AlNb2Mo (Immm)

This crystal was derived from TiNb2Mo (Immm; itself a constructed crystal) by replacing Ti by Al.

We optimised the atoms and lattice with plane-wave r2SCAN in VASP, keeping the symmetry. We then ran WC (GPAW) on the result. For comparison we relaxed it with PBEsol (Quantum ESPRESSO) and the machine-learned potential MACE-MPA-0.

Computing times, on virtual CPUs of a shared Intel Xeon server
Method | k-points | One run
r2SCAN (VASP) | 11×11×11 | not given
PBEsol (Quantum ESPRESSO) | 11×11×11 | 81 s on 8 CPUs
WC (GPAW) | 11×11×11 | not given
r2SCAN+rVV10 (VASP) | 11×11×11 | not given
r2SCAN-L (VASP) | 11×11×11 | not given
MACE-MPA-0 | n/a | under 1 s on 1 CPU
One run is the wall time to compute the 4-atom cell from scratch, at fixed geometry with those k-points, plus any analysis of its bands, orbitals and charges, which differs between methods.

The Fermi velocity is from interpolated bands, which at times puts it 10 to 20% too low. The density of states is a broadened average over interpolated bands, and can be 20% or more from the value at the Fermi level itself.

The crystal is orthorhombic (Immm). Its primitive cell in extended XYZ format, in Å:
4
Lattice="-3.3743 0 0 0 4.518 0 1.6871 -2.259 -4.4202" pbc="T T T"
Al 0 0 0
Nb 0 2.259 -2.072
Nb -1.687 0 -2.349
Mo -1.687 2.259 0

Property | r2SCAN | PBEsol | MACE-MPA-0 | WC
Formation energy (eV/atom) | −0.170 | −0.130 | −0.162 | n/a
Volume per atom (Å³) | 16.85 | 16.46 | 16.83 | n/a
Bulk modulus (GPa) | n/a | n/a | 168 | n/a
Density of states at E_F (states/eV per atom) | 0.77 | 0.84 | n/a | 0.85
Mean Fermi velocity (10⁵ m/s) | 3.2 | 3.1 | n/a | 3.0

It has no band gap in r2SCAN, and the states at the Fermi level are mainly Nb d and Mo d.

At 0 K, MACE-MPA-0 finds no imaginary vibration in a supercell of 64 atoms.